Relaxed point defects in Sr3Au4Si4 (Immm)

Each is one defect in a periodic cell, named by the atoms that it adds and removes. Nearby atoms may have rearranged, and its site needn't be the most stable one. Unless it was free, the lattice is the bulk crystal's, which may come from another functional.

One Sr vacancy (Au20Si20Sr14), relaxed in r2SCAN:
54
Lattice="-8.7657 4.5172 0 -4.3829 -9.0345 0 -2.1914 -6.7759 12.3677" pbc="T T T"
Sr -8.764 0.001 0.003
Sr -13.129 -4.516 0.066
Sr -8.783 -4.52 0.056
Si -6.573 -6.777 1.177
Si -6.567 -2.286 1.172
Si -10.955 -2.208 1.198
Si -2.196 -2.235 1.181
Si -6.571 2.21 1.206
Au -8.771 -6.821 2.4
Au -4.37 -6.735 2.398
Au -4.383 -2.262 2.384
Au -8.77 -2.222 2.399
Au -8.754 2.218 2.405
Sr -6.607 -4.519 3.645
Sr -6.547 -9.033 3.652
Sr -2.19 -4.528 3.658
Sr -6.582 0.007 3.661
Si -13.134 -6.779 4.874
Si -8.777 -6.78 4.866
Si -4.365 -6.775 4.864
Si -8.774 -2.267 4.869
Si -4.379 -2.261 4.854
Au -4.306 -9.026 6.11
Au -8.84 -4.526 6.111
Au -6.572 -11.292 6.194
Au -8.767 -9.046 6.164
Au -6.573 -6.771 6.185
Au -10.957 -6.709 6.178
Au -4.392 -4.516 6.167
Au -10.953 -2.316 6.179
Au -6.57 -2.259 6.198
Au -8.773 -0.013 6.182
Si -10.962 -9.015 7.479
Si -6.548 -9.032 7.456
Si -10.957 -4.517 7.528
Si -6.608 -4.518 7.471
Si -2.198 -4.529 7.485
Sr -8.765 -11.297 8.714
Sr -13.145 -6.774 8.709
Sr -8.764 -6.778 8.706
Sr -4.384 -6.769 8.71
Sr -8.761 -2.259 8.723
Au -6.574 -13.577 9.978
Au -10.966 -9.031 9.974
Au -6.569 -9.028 9.951
Au -10.954 -4.503 9.994
Au -6.588 -4.503 9.969
Si -8.771 -13.55 11.187
Si -13.15 -9.035 11.207
Si -8.768 -9.048 11.174
Si -4.378 -9.015 11.188
Si -8.767 -4.522 11.218
Sr -6.571 -11.287 12.358
Sr -6.579 -6.783 12.363
